Relaxed structures from a DFT study of interstitial H near the interface of amorphous Al2O3 on amorphous InGa3Zn2O8

They can include metastable forms and reference structures, such as a clean host or a free molecule. Learned potentials proposed many of the starting structures, and made any amorphous part.

A periodic cell (Al52Ga30HIn10O158Zn20, charge -1), relaxed in r2SCAN:
271
Lattice="11 0 0 0 11 0 0 0 25.3497" pbc="T T T"
Ga 8.362 3.877 0.155
O 7.851 9.416 0.24
O 0.378 10.09 0.201
Zn 7.131 0.23 0.502
In 2.607 3.922 0.457
Zn 3.689 0.663 0.671
O 5.616 7.169 0.673
Ga 5.566 5.261 0.988
Ga 3.394 7.379 1.002
Ga 9.602 9.201 0.972
O 3.703 5.504 1.126
O 1.487 7.67 1.128
O 5.797 3.188 1.163
O 8.975 5.312 1.192
In 0.022 6.145 1.337
O 9.179 2.74 1.545
H 8.884 1.812 1.565
O 2.999 2.261 1.629
Zn 0.223 2.607 1.613
O 3.273 10.098 1.695
Zn 1.38 10.224 1.943
O 9.131 10.708 2.129
O 6.186 0.343 2.167
O 0.769 4.327 2.308
O 9.832 7.808 2.287
O 0.756 1.05 2.566
Ga 5.938 2.105 2.63
O 5.989 5.518 2.812
Zn 8.273 6.385 2.752
O 3.939 7.807 2.757
O 7.249 8.021 2.957
Ga 2.551 1.846 3.389
Zn 8.889 3.624 3.359
Ga 5.638 7.312 3.381
Ga 3.873 9.799 3.416
In 7.325 10.038 3.406
Ga 10.264 0.338 3.533
O 7.356 2.446 3.737
O 0.872 6.614 3.703
O 0.393 9.743 3.679
O 4.552 2.514 3.823
Zn 4.73 4.542 3.897
Ga 10.687 8.015 3.941
Ga 1.246 4.711 4.07
O 2.974 0.271 4.193
Zn 2.703 7.098 4.219
O 8.709 5.258 4.282
O 5.463 9.63 4.329
O 9.911 2.037 4.386
O 1.778 2.928 4.622
O 3.067 5.232 4.642
O 8.753 10.76 4.853
O 2.99 8.798 5.023
Ga 8.183 1.608 5.202
O 5.276 7.15 5.196
Zn 1.685 10.236 5.162
Ga 5.271 2.38 5.559
O 5.824 4.165 5.604
O 10.025 7.986 5.631
O 0.475 4.718 5.812
O 6.521 1.07 5.927
Zn 10.541 3.006 6.029
Ga 4.655 8.772 5.962
In 7.734 5.014 6.175
Zn 4.758 5.784 6.397
O 8.568 2.918 6.541
In 2.365 3.869 6.562
Zn 10.712 6.337 6.621
In 9.132 9.59 6.678
O 0.624 10.286 6.729
O 3.896 2.357 6.772
O 4.516 10.391 6.955
O 7.087 9.155 7.157
Ga 6.295 10.806 7.313
O 0.869 2.49 7.472
O 9.15 5.713 7.475
O 1.291 7.038 7.532
O 6.298 5.936 7.638
Zn 1.557 0.676 7.657
O 3.608 5.064 7.757
O 4.237 7.998 7.759
Ga 0.859 8.751 7.832
O 8.823 0.287 8.03
Ga 4.396 1.887 8.473
In 7.987 2.244 8.532
O 10.104 8.928 8.524
O 6.095 1.153 8.629
Ga 3.864 9.736 8.648
Zn 2.899 6.706 8.685
In 6.202 7.79 8.743
O 3.109 0.672 8.885
Ga 5.459 4.803 8.978
O 2.073 9.379 9.014
Ga 0.352 2.716 9.273
O 7.121 4.008 9.273
Zn 8.773 5.148 9.256
O 9.632 3.23 9.545
O 5.482 9.666 9.618
O 4.497 3.262 9.675
Ga 9.573 10.897 9.733
O 0.223 0.861 9.765
O 1.627 3.953 9.811
O 4.876 6.298 9.942
Ga 9.511 7.91 9.946
O 7.798 7.27 9.973
O 10.135 6.247 10.338
Zn 1.863 10.972 10.331
Zn 6.288 0.201 10.537
O 8.178 0.976 10.547
O 2.274 6.913 10.71
Ga 3.082 3.348 10.827
O 9.769 9.471 11.024
In 0.811 5.427 11.143
O 2.997 9.851 11.379
O 2.447 1.77 11.538
In 9.101 2.584 11.63
Zn 7.768 6.285 11.723
Ga 4.333 6.421 11.708
Ga 2.207 8.342 11.937
O 5.325 1.05 12.03
O 10.992 3.509 11.959
O 3.506 4.69 12.042
O 8.247 4.478 12.191
O 6.016 6.912 12.394
Zn 3.647 0.26 12.505
Ga 1.048 1.598 12.783
O 10.268 1.115 12.851
Ga 9.827 9.088 12.852
O 3.482 7.502 13.031
O 8.483 7.805 12.996
O 0.632 8.34 13.015
O 0.637 5.642 13.28
Ga 6.182 1.884 13.377
O 1.939 0.12 13.517
Ga 6.712 8.242 13.501
O 8.021 2.138 13.649
O 5.986 3.692 13.699
Al 0.04 4.059 13.651
Zn 4.117 4.18 13.748
O 6.583 10.037 13.768
Al 7.832 4.084 13.855
O 1.264 2.874 14.088
Al 0.732 7.055 14.267
O 9.722 10.024 14.439
Ga 9.458 0.952 14.582
O 9.57 4.055 14.623
O 7.513 5.597 14.819
Al 3.753 7.52 14.838
O 4.221 5.721 15.04
O 5.528 1.371 15.1
O 5.791 7.625 15.095
O 3.376 9.33 15.104
Al 2.014 10.502 15.126
O 2.103 6.799 15.294
O 10.373 7.288 15.332
Al 6.498 10.861 15.29
O 3.31 3.442 15.495
Al 5.895 5.803 15.628
Al 8.813 6.499 15.706
Al 1.472 2.522 15.842
O 8.093 0.384 15.903
O 10.567 1.913 15.93
Al 2.59 5.139 15.888
Al 9.986 9 15.927
O 0.706 9.682 16.049
O 2.317 0.97 16.053
Al 4.832 2.72 16.128
O 8.312 8.215 16.094
O 0.894 4.289 16.183
Al 9.896 3.597 16.405
O 5.859 4.14 16.494
O 5.778 9.831 16.506
Al 6.631 8.233 16.71
Al 4.107 9.403 16.726
O 8.174 2.904 16.948
O 9.062 5.215 16.947
O 4.114 7.69 17.011
O 6.735 6.391 17.187
Al 7.39 4.451 17.356
Al 8.075 1.242 17.451
O 4.399 1.965 17.626
O 2.734 5.337 17.632
O 2.965 10.226 17.673
O 1.635 2.535 17.834
Al 1.208 9.652 17.771
Al 2.78 1.054 17.906
Al 2.959 7.013 18.145
O 10.277 9.125 18.108
O 10.395 3.482 18.247
Al 1.256 4.375 18.199
O 6.639 0.648 18.292
O 1.502 7.998 18.258
O 6.954 8.576 18.435
O 9.451 0.841 18.495
O 0.97 0.207 18.635
Al 0.026 1.823 18.566
O 0.212 5.774 18.567
Al 7.352 6.876 18.912
Al 9.57 5.088 18.961
Al 10.851 7.464 18.962
O 7.617 4.807 19.086
O 9.091 6.898 19.124
Al 5.243 1.593 19.159
Al 6.485 10.1 19.329
Al 9.552 10.26 19.317
O 3.521 0.97 19.647
O 4.838 9.37 19.631
O 3.548 6.854 19.784
O 1.95 4.29 20.014
O 6.05 2.957 20.074
O 6.057 6.483 20.066
O 8.058 10.074 20.206
O 0.555 1.888 20.315
Al 1.061 0.171 20.524
Al 6.246 4.745 20.484
O 5.844 0.501 20.574
Al 4.986 7.848 20.634
Al 3.902 10.503 20.617
O 9.907 4.727 20.691
O 0.304 7.523 20.689
O 2.21 9.817 20.671
Al 3.022 5.51 20.771
O 10.537 10.318 20.762
Al 1.414 3.091 21.194
O 4.462 4.625 21.329
Al 6.654 1.879 21.409
Al 0.151 5.849 21.558
Al 1.848 8.15 21.559
O 6.301 8.593 21.635
O 8.323 2.357 21.923
O 1.911 6.245 21.929
O 3.683 8.215 21.897
Al 7.682 9.541 21.852
O 7.279 4.908 22.004
O 2.819 2.45 22.138
Al 8.959 4.239 22.13
O 0.55 3.962 22.417
O 4.088 10.932 22.408
O 1.073 0.4 22.457
Al 10.616 10.009 22.509
Al 4.23 3.428 22.609
O 9.143 8.94 22.636
O 7.205 0.064 22.832
O 5.718 2.482 22.796
O 9.892 6.034 22.798
Al 2.701 0.852 22.939
O 0.887 8.803 23.041
Al 8.485 1.335 23.39
Al 6.646 5.777 23.429
O 5.066 6.369 23.374
Al 4.304 7.901 23.494
Al 5.503 10.755 23.461
Al 9.329 7.448 23.6
O 9.922 0.339 23.653
O 9.327 3.754 23.891
Al 0.092 3.847 24.076
O 7.66 7.091 24.075
O 5.484 9.133 24.154
O 4.105 3.468 24.368
Al 0.558 0.636 24.498
O 2.358 0.64 24.602
O 2.975 8.077 24.627
Al 5.782 2.659 24.721
O 7.627 1.958 24.841
O 6.688 4.559 24.777
Al 1.139 8.443 24.835
O 5.306 0.836 24.864
O 0.389 2.34 24.986
O 10.32 7.833 25.012
O 0.945 4.995 25.06
Al 6.677 8.192 25.098

A periodic cell (Al52Ga30HIn10O158Zn20, charge +1), relaxed in HSE06:
271
Lattice="11 0 0 0 11 0 0 0 25.3497" pbc="T T T"
Ga 8.367 3.899 0.148
O 0.376 10.063 0.225
In 2.71 3.923 0.341
O 7.845 9.396 0.278
Zn 7.098 0.204 0.482
Zn 3.671 0.709 0.655
O 5.692 7.166 0.734
Ga 5.606 5.274 0.978
Ga 3.36 7.345 1.002
Ga 9.593 9.178 0.986
O 3.733 5.493 1.105
O 1.458 7.557 1.095
O 5.782 3.183 1.15
O 8.906 5.352 1.19
In 10.94 6.122 1.333
H 8.866 1.849 1.503
O 9.171 2.764 1.517
O 2.896 2.329 1.624
Zn 0.26 2.653 1.569
O 3.246 10.199 1.755
Zn 1.355 10.325 1.94
O 6.257 0.388 2.196
O 9.134 10.666 2.176
O 9.835 7.801 2.317
O 0.351 4.354 2.528
O 0.723 1.105 2.597
Ga 6.016 2.152 2.636
O 3.926 7.843 2.721
O 5.974 5.526 2.818
Zn 8.243 6.375 2.799
O 7.257 8.025 3.062
Zn 9.052 3.654 3.349
Ga 5.614 7.327 3.331
Ga 2.517 1.886 3.394
Ga 3.86 9.873 3.446
In 7.327 10.041 3.405
Ga 10.244 0.358 3.542
O 7.418 2.515 3.744
O 0.379 9.787 3.698
O 4.589 2.535 3.8
O 0.892 6.678 3.81
Zn 4.707 4.558 3.887
Ga 10.689 8.056 3.955
Ga 1.189 4.775 4.125
O 2.957 0.342 4.233
Zn 2.738 7.132 4.221
O 8.699 5.253 4.324
O 5.457 9.687 4.329
O 9.931 2.014 4.457
O 1.791 2.991 4.626
O 3.054 5.254 4.637
O 8.708 10.78 4.876
O 2.99 8.858 5
Ga 8.18 1.645 5.202
O 5.205 7.184 5.157
Zn 1.67 10.274 5.166
Ga 5.27 2.415 5.539
O 5.819 4.196 5.612
O 10 8.045 5.638
O 6.519 1.122 5.937
O 0.478 4.726 5.881
Ga 4.64 8.803 5.942
Zn 10.536 3.023 6.083
In 7.714 5 6.176
Zn 4.742 5.823 6.391
O 8.567 2.918 6.573
In 2.371 3.872 6.553
Zn 10.682 6.372 6.622
In 9.119 9.625 6.687
O 0.601 10.314 6.727
O 3.926 2.408 6.773
O 4.51 10.412 6.942
O 7.094 9.214 7.174
Ga 6.269 10.841 7.295
O 0.889 2.507 7.507
O 9.116 5.721 7.453
O 1.26 7.088 7.522
O 6.267 5.974 7.64
O 3.569 5.098 7.735
Zn 1.485 0.659 7.764
O 4.225 8.03 7.758
Ga 0.836 8.786 7.834
O 8.862 0.312 8.045
Ga 4.405 1.921 8.467
O 10.082 8.937 8.513
O 6.102 1.177 8.621
In 7.994 2.245 8.551
Ga 3.856 9.77 8.63
Zn 2.852 6.717 8.69
In 6.17 7.819 8.743
O 3.131 0.711 8.883
Ga 5.442 4.84 8.976
O 2.055 9.477 8.965
O 7.1 4.015 9.203
Zn 8.748 5.154 9.234
Ga 0.355 2.748 9.3
O 9.629 3.23 9.551
O 5.474 9.702 9.592
O 0.254 0.873 9.729
O 4.47 3.304 9.652
Ga 9.596 10.927 9.744
O 1.609 3.979 9.853
Ga 9.471 7.941 9.938
O 4.852 6.317 9.96
O 7.76 7.324 9.958
Zn 1.926 0.034 10.372
O 10.054 6.266 10.35
Zn 6.286 0.219 10.539
O 8.202 1 10.538
O 2.126 6.932 10.647
Ga 3.078 3.376 10.844
O 9.773 9.496 11.005
In 0.731 5.448 11.155
O 2.991 9.824 11.378
O 2.448 1.781 11.536
In 9.124 2.585 11.666
Zn 7.838 6.308 11.743
Ga 4.441 6.385 11.76
Ga 2.216 8.297 11.915
O 5.344 1.031 12.047
O 10.978 3.54 11.965
O 3.576 4.685 12.048
O 8.239 4.464 12.176
O 6.084 6.912 12.415
Zn 3.695 0.185 12.538
O 10.314 1.121 12.845
Ga 1.097 1.581 12.831
Ga 9.865 9.1 12.848
O 3.509 7.471 12.993
O 8.513 7.839 12.963
O 0.646 8.33 13.001
O 0.62 5.649 13.271
Ga 6.206 1.867 13.398
O 1.993 0.113 13.537
Ga 6.757 8.245 13.537
O 8.047 2.119 13.617
O 6.014 3.672 13.699
Al 0.052 4.059 13.669
Zn 4.147 4.168 13.774
O 6.591 10.038 13.783
Al 7.845 4.088 13.852
O 1.294 2.888 14.086
Al 0.731 7.053 14.269
O 9.746 10.032 14.428
Ga 9.477 0.954 14.584
O 9.573 4.037 14.617
O 7.535 5.604 14.812
Al 3.766 7.502 14.83
O 4.247 5.718 15.04
O 5.547 1.365 15.104
O 5.812 7.62 15.098
O 3.396 9.309 15.091
Al 2.042 10.491 15.153
O 2.118 6.777 15.263
O 10.372 7.287 15.327
Al 6.514 10.854 15.311
O 3.335 3.442 15.499
Al 5.919 5.8 15.635
Al 8.816 6.499 15.736
O 8.111 0.388 15.898
O 10.581 1.913 15.906
Al 1.48 2.522 15.853
Al 2.605 5.131 15.896
Al 9.999 8.999 15.92
O 0.718 9.671 16.044
O 2.327 0.975 16.053
Al 4.852 2.718 16.141
O 8.323 8.225 16.084
O 0.906 4.282 16.175
Al 9.909 3.586 16.41
O 5.887 4.137 16.491
O 5.787 9.817 16.515
Al 6.648 8.227 16.717
Al 4.119 9.377 16.722
O 9.082 5.202 16.948
O 8.196 2.895 16.954
O 4.116 7.667 17.003
O 6.774 6.387 17.18
Al 7.415 4.439 17.36
Al 8.097 1.233 17.455
O 4.416 1.957 17.628
O 2.735 5.33 17.636
O 2.967 10.215 17.641
O 1.645 2.525 17.837
Al 1.212 9.64 17.771
Al 2.795 1.043 17.904
O 10.292 9.114 18.106
Al 1.266 4.363 18.209
Al 2.967 7.003 18.152
O 6.66 0.638 18.291
O 10.415 3.471 18.251
O 1.513 7.99 18.264
O 6.964 8.559 18.439
O 9.474 0.827 18.494
O 0.989 0.193 18.642
Al 0.045 1.812 18.58
O 0.227 5.761 18.584
Al 7.37 6.863 18.918
Al 9.588 5.077 18.972
Al 10.867 7.453 18.968
O 7.632 4.8 19.088
O 9.109 6.884 19.126
Al 5.261 1.576 19.156
Al 6.497 10.088 19.326
Al 9.564 10.246 19.314
O 3.546 0.949 19.634
O 4.85 9.358 19.633
O 3.561 6.841 19.789
O 1.963 4.278 20.027
O 6.063 2.946 20.078
O 6.075 6.474 20.072
O 8.069 10.054 20.203
O 0.574 1.869 20.327
Al 1.067 0.151 20.524
Al 6.264 4.735 20.481
O 5.866 0.488 20.572
Al 4.994 7.837 20.635
Al 3.918 10.493 20.614
O 9.926 4.711 20.706
O 0.319 7.514 20.695
O 2.225 9.815 20.698
Al 3.033 5.501 20.779
O 10.547 10.299 20.759
Al 1.425 3.08 21.201
O 4.479 4.62 21.339
Al 6.685 1.864 21.394
Al 0.163 5.844 21.556
Al 1.857 8.134 21.566
O 6.291 8.584 21.652
Al 7.682 9.521 21.844
O 8.342 2.341 21.937
O 1.917 6.23 21.937
O 3.686 8.187 21.907
O 7.285 4.896 22.012
O 2.832 2.413 22.127
Al 8.969 4.235 22.14
O 0.582 3.936 22.447
O 4.098 10.915 22.407
O 1.062 0.373 22.483
Al 10.61 9.974 22.498
Al 4.264 3.37 22.556
O 9.142 8.912 22.622
O 7.214 0.034 22.837
O 5.747 2.438 22.787
O 9.918 6.02 22.809
Al 2.701 0.818 22.929
O 0.88 8.776 23.059
Al 8.485 1.298 23.386
Al 6.644 5.772 23.425
O 5.07 6.38 23.455
Al 4.307 7.913 23.507
Al 5.513 10.746 23.451
Al 9.335 7.434 23.59
O 9.91 0.288 23.651
O 9.332 3.765 23.905
Al 0.09 3.784 24.085
O 7.668 7.079 24.061
O 5.491 9.134 24.173
O 4.149 3.437 24.317
Al 0.553 0.593 24.458
O 2.356 0.633 24.596
Al 5.822 2.639 24.702
O 2.984 8.1 24.663
O 7.635 1.932 24.837
O 6.696 4.549 24.778
Al 1.125 8.421 24.848
O 5.309 0.823 24.871
O 0.352 2.274 24.979
O 10.297 7.821 25.027
Al 6.689 8.173 25.083
O 0.923 4.857 25.183

A periodic cell (Al52Ga30HIn10O158Zn20, charge +1), relaxed in HSE06:
271
Lattice="11 0 0 0 11 0 0 0 25.3497" pbc="T T T"
Ga 8.337 3.981 0.139
O 7.792 9.334 0.233
In 2.585 3.9 0.303
O 0.259 9.867 0.272
Zn 7.045 0.143 0.492
Zn 3.563 0.69 0.668
O 5.596 7.158 0.703
Ga 9.53 9.107 0.945
Ga 5.538 5.237 0.966
Ga 3.406 7.31 0.987
O 3.674 5.442 1.118
O 5.76 3.18 1.176
O 8.886 5.404 1.201
O 1.481 7.684 1.186
In 10.917 6.184 1.264
H 8.849 1.945 1.417
O 9.113 2.866 1.512
O 0.277 0.94 1.72
O 2.861 2.335 1.675
Zn 0.261 2.823 1.693
O 3.257 10.148 1.756
Zn 1.422 9.662 1.887
O 6.2 0.362 2.216
O 8.964 10.541 2.158
O 9.839 7.787 2.335
O 0.491 4.5 2.487
Ga 6.048 2.127 2.62
O 3.909 7.819 2.734
O 5.981 5.53 2.793
Zn 8.246 6.388 2.813
O 7.232 8.013 3.088
Ga 10.271 0.34 3.191
Zn 8.919 3.649 3.347
Ga 5.592 7.321 3.314
Ga 2.844 2.057 3.484
Ga 3.85 9.915 3.46
In 7.291 10.026 3.454
O 0.381 9.828 3.607
O 7.406 2.459 3.791
O 4.668 2.572 3.858
Zn 4.773 4.621 3.944
O 0.942 6.753 3.923
Ga 10.682 8.078 3.973
Ga 1.233 4.854 4.137
O 2.876 0.392 4.152
O 10.02 1.897 4.244
O 8.715 5.242 4.327
Zn 2.798 7.16 4.3
O 5.426 9.739 4.371
O 1.766 2.992 4.587
O 3.088 5.237 4.68
O 8.668 10.718 4.914
O 2.965 8.944 5.002
O 5.12 7.217 5.138
Zn 1.611 10.354 5.132
Ga 8.281 1.549 5.176
Ga 5.408 2.466 5.604
O 5.903 4.247 5.628
O 10.001 8.037 5.645
Zn 10.683 2.915 5.924
O 0.509 4.707 5.874
O 6.601 1.152 6.011
Ga 4.612 8.854 5.962
In 7.796 4.987 6.221
Zn 4.789 5.885 6.432
O 8.729 2.852 6.483
In 2.41 3.887 6.567
Zn 10.732 6.363 6.62
In 9.124 9.612 6.703
O 0.576 10.312 6.703
O 4 2.451 6.77
O 4.525 10.455 6.968
O 7.095 9.209 7.201
Ga 6.294 10.843 7.334
O 0.948 2.477 7.474
O 9.179 5.718 7.479
O 1.318 7.089 7.495
O 6.305 6.027 7.649
O 3.62 5.108 7.75
Zn 1.491 0.603 7.809
O 4.228 8.06 7.768
Ga 0.85 8.778 7.804
O 8.882 0.287 8.076
Ga 4.442 1.94 8.479
In 8.053 2.227 8.497
O 10.107 8.889 8.497
O 6.134 1.189 8.649
Zn 2.877 6.724 8.715
Ga 3.867 9.803 8.655
In 6.185 7.845 8.772
O 3.165 0.744 8.909
O 2.045 9.553 8.912
Ga 5.456 4.853 8.959
O 7.125 4.004 9.058
Ga 0.374 2.752 9.256
Zn 8.781 5.142 9.256
O 9.648 3.226 9.534
O 5.487 9.72 9.609
O 0.27 0.881 9.716
O 4.499 3.319 9.67
O 1.622 3.973 9.842
Ga 9.61 10.939 9.784
Ga 9.494 7.931 9.94
O 4.864 6.32 9.966
O 7.78 7.322 9.97
Zn 1.948 0.072 10.399
O 10.069 6.256 10.367
Zn 6.305 0.246 10.557
O 8.222 1.011 10.553
O 2.116 6.941 10.639
Ga 3.088 3.369 10.846
O 9.795 9.491 11.007
In 0.746 5.435 11.174
O 2.994 9.81 11.359
O 2.451 1.781 11.547
In 9.14 2.585 11.679
Zn 7.849 6.318 11.757
Ga 4.45 6.377 11.773
Ga 2.211 8.293 11.925
O 10.98 3.55 11.982
O 5.339 1.025 12.061
O 3.566 4.685 12.053
O 8.222 4.458 12.155
O 6.088 6.914 12.418
Zn 3.711 0.145 12.558
O 10.318 1.107 12.847
Ga 1.103 1.562 12.847
Ga 9.866 9.102 12.861
O 3.508 7.469 12.993
O 8.508 7.849 12.967
O 0.642 8.326 13.01
O 0.625 5.648 13.287
Ga 6.2 1.863 13.415
O 2 0.086 13.536
O 8.043 2.111 13.618
Ga 6.751 8.245 13.552
O 6.008 3.671 13.681
Al 0.065 4.056 13.698
Al 7.835 4.089 13.841
Zn 4.138 4.152 13.785
O 6.57 10.037 13.787
O 1.302 2.871 14.087
Al 0.718 7.053 14.288
O 9.734 10.029 14.443
Ga 9.463 0.947 14.595
O 9.559 4.026 14.608
O 7.522 5.604 14.804
Al 3.76 7.497 14.836
O 4.234 5.71 15.036
O 5.533 1.362 15.118
O 5.798 7.615 15.102
O 3.396 9.302 15.095
Al 2.039 10.48 15.165
O 2.113 6.781 15.271
O 10.352 7.283 15.34
Al 6.497 10.845 15.32
O 3.327 3.434 15.51
Al 5.906 5.794 15.635
Al 8.792 6.498 15.75
O 8.089 0.379 15.91
O 10.57 1.905 15.901
Al 1.483 2.519 15.858
Al 2.588 5.128 15.898
Al 9.986 8.997 15.947
O 0.714 9.657 16.047
O 2.328 0.968 16.053
O 0.894 4.282 16.139
O 8.303 8.224 16.096
Al 4.829 2.701 16.173
Al 9.883 3.569 16.402
O 5.867 4.127 16.485
O 5.776 9.809 16.523
Al 6.63 8.22 16.738
Al 4.111 9.366 16.732
O 9.053 5.181 16.941
O 8.169 2.872 16.957
O 4.111 7.656 17.012
O 6.756 6.378 17.179
Al 7.389 4.417 17.36
Al 8.06 1.212 17.476
O 2.719 5.316 17.638
O 2.956 10.203 17.643
O 4.402 1.946 17.667
O 1.634 2.528 17.819
Al 1.207 9.622 17.778
Al 2.775 1.03 17.922
O 10.276 9.108 18.105
O 10.394 3.461 18.223
Al 1.256 4.348 18.222
Al 2.96 6.988 18.162
O 1.495 7.961 18.246
O 6.632 0.616 18.332
O 9.451 0.809 18.49
O 6.927 8.541 18.465
O 0.974 0.195 18.607
Al 0.017 1.803 18.554
O 0.206 5.741 18.573
Al 9.563 5.062 18.949
Al 7.343 6.842 18.928
Al 10.843 7.436 18.95
O 7.593 4.785 19.083
O 9.085 6.866 19.092
Al 5.236 1.546 19.209
Al 9.547 10.237 19.337
Al 6.473 10.069 19.38
O 3.514 0.921 19.667
O 4.824 9.359 19.665
O 3.565 6.814 19.793
O 1.945 4.26 20.038
O 6.057 2.917 20.121
O 6.068 6.457 20.109
O 8.053 10.05 20.224
O 0.543 1.879 20.276
Al 1.044 0.136 20.485
Al 6.244 4.706 20.494
O 5.85 0.471 20.636
Al 4.996 7.836 20.65
O 2.169 9.735 20.593
O 9.88 4.695 20.675
O 0.276 7.485 20.674
Al 3.836 10.448 20.66
Al 3.019 5.482 20.788
O 10.508 10.301 20.781
Al 1.383 3.052 21.209
O 4.454 4.587 21.366
Al 6.685 1.84 21.45
Al 0.141 5.82 21.52
Al 1.807 8.133 21.528
O 6.312 8.602 21.659
O 1.897 6.24 21.92
O 3.663 8.222 21.887
Al 7.7 9.556 21.885
O 8.345 2.333 21.994
O 7.269 4.86 22.018
Al 8.965 4.218 22.133
O 2.753 2.428 22.221
O 1.07 0.362 22.288
O 0.516 3.981 22.402
O 3.983 10.937 22.461
Al 4.221 3.338 22.59
Al 10.699 10.141 22.588
O 9.174 9.033 22.725
O 5.714 2.414 22.828
O 9.877 6.021 22.764
O 7.21 0.061 22.892
Al 2.541 0.812 23.02
O 0.877 8.788 23.043
Al 6.623 5.763 23.398
O 5.063 6.404 23.424
Al 5.454 10.774 23.441
Al 8.514 1.328 23.475
Al 9.322 7.453 23.542
Al 4.255 7.914 23.482
O 10.016 0.453 23.88
O 9.329 3.779 23.932
O 7.648 7.074 24.023
Al 0.093 3.947 24.068
O 5.422 9.144 24.157
O 4.117 3.428 24.36
O 2.932 8.001 24.645
O 2.158 0.544 24.686
Al 5.783 2.605 24.73
O 6.656 4.568 24.788
Al 1.093 8.361 24.786
O 5.237 0.808 24.904
O 7.59 1.924 24.893
O 10.296 7.681 25.012
Al 6.618 8.143 25.023
O 0.574 2.561 25.052
O 0.944 5.109 25.075
Al 0.423 0.71 25.193
